Relaxed crystal structures

Na3OCl (Pm-3m), relaxed in HSE06:
{"group": "Pm-3m", "cell": {"a": 4.484}, "sites": [["Na", "3c", 0, 0.5, 0.5], ["O", "1b", 0.5, 0.5, 0.5], ["Cl", "1a", 0, 0, 0]]}

TlBi2O4Cl (P4/mmm), relaxed in HSE06:
{"group": "P4/mmm", "cell": {"a": 3.844, "c": 9.048}, "sites": [["Tl", "1a", 0, 0, 0], ["Bi", "2h", 0.5, 0.5, 0.275], ["O", "4i", 0, 0.5, 0.1536], ["Cl", "1b", 0, 0, 0.5]]}

Ba2PdO2Cl2 (I4/mmm), relaxed in HSE06:
{"group": "I4/mmm", "cell": {"a": 4.129, "c": 17.013}, "sites": [["Pd", "2a", 0, 0, 0], ["O", "4c", 0, 0.5, 0], ["Ba", "4e", 0, 0, 0.3897], ["Cl", "4e", 0, 0, 0.1867]]}

Ba2Pd3O4Cl2 (I4/mmm), relaxed in HSE06:
{"group": "I4/mmm", "cell": {"a": 5.708, "c": 14.172}, "sites": [["Ba", "4e", 0, 0, 0.3594], ["Pd", "4c", 0, 0.5, 0], ["Pd", "2a", 0, 0, 0], ["O", "8h", 0.251, 0.251, 0], ["Cl", "4d", 0, 0.5, 0.25]]}

Na6AgO2Cl (P4/mmm), relaxed in PBEsol:
{"group": "P4/mmm", "cell": {"a": 4.529, "c": 9.104}, "sites": [["Cl", "1a", 0, 0, 0], ["Ag", "1b", 0, 0, 0.5], ["Na", "1c", 0.5, 0.5, 0], ["Na", "1d", 0.5, 0.5, 0.5], ["O", "2h", 0.5, 0.5, 0.2464], ["Na", "4i", 0, 0.5, 0.2444]]}

K6AgO2Cl (P4/mmm), relaxed in HSE06:
{"group": "P4/mmm", "cell": {"a": 5.251, "c": 10.518}, "sites": [["Cl", "1a", 0, 0, 0], ["Ag", "1b", 0, 0, 0.5], ["K", "1c", 0.5, 0.5, 0], ["K", "1d", 0.5, 0.5, 0.5], ["O", "2h", 0.5, 0.5, 0.246], ["K", "4i", 0, 0.5, 0.24]]}

CsRb2OCl (I4/mcm), relaxed in HSE06:
{"group": "I4/mcm", "cell": {"a": 7.533, "c": 11.678}, "sites": [["Cs", "4a", 0, 0, 0.25], ["Cl", "4b", 0, 0.5, 0.25], ["O", "4c", 0, 0, 0], ["Rb", "8h", 0.1805, 0.6805, 0]]}

Cs3OCl (I4/mcm), relaxed in PBEsol:
{"group": "I4/mcm", "cell": {"a": 7.677, "c": 11.754}, "sites": [["Cs", "4a", 0, 0, 0.25], ["Cl", "4b", 0, 0.5, 0.25], ["O", "4c", 0, 0, 0], ["Cs", "8h", 0.1746, 0.6746, 0]]}

CsRb2OCl (I4/mcm), relaxed in PBEsol:
{"group": "I4/mcm", "cell": {"a": 7.407, "c": 11.548}, "sites": [["Cs", "4a", 0, 0, 0.25], ["Cl", "4b", 0, 0.5, 0.25], ["O", "4c", 0, 0, 0], ["Rb", "8h", 0.176, 0.676, 0]]}

Rb3OCl (I4/mcm), relaxed in HSE06:
{"group": "I4/mcm", "cell": {"a": 7.524, "c": 11.16}, "sites": [["Rb", "4a", 0, 0, 0.25], ["Cl", "4b", 0, 0.5, 0.25], ["O", "4c", 0, 0, 0], ["Rb", "8h", 0.1845, 0.6845, 0]]}
